Relaxed surfaces of Sn2Se3 (P21/m)

Miller indices refer to the conventional cell with roughly a = 6.6 Å, b = 3.9 Å, c = 10.3 Å, beta = 89.8°. A slab's termination, or an adsorbate's site, needn't be the most stable one. Unless it was free, the lattice is the bulk crystal's, which may come from another functional.

A (001) slab (12 Se and 8 Sn atoms), relaxed in r2SCAN+rVV10 with the first 10 atoms held:
20
Lattice="4.0205 0 0 0 6.9151 0 0 0 32.0303" pbc="T T F"
Se 3.015 0.518 11.756
Se 1.005 4.028 11.769
Sn 3.015 5.113 13.348
Sn 1.005 1.725 13.6
Se 3.015 2.81 15.179
Se 1.005 6.321 15.192
Sn 3.015 0.541 16.838
Se 3.015 5.149 18.294
Se 1.005 1.612 18.352
Sn 1.005 6.22 19.808
Sn 3.015 0.674 7.093
Se 1.005 1.685 8.641
Se 3.015 5.271 8.552
Sn 1.005 6.305 10.098
Se 3.015 0.501 21.468
Se 1.005 3.962 21.474
Sn 3.015 5.091 23.089
Sn 1.005 1.667 23.232
Se 1.005 6.228 24.613
Se 3.015 2.848 24.665
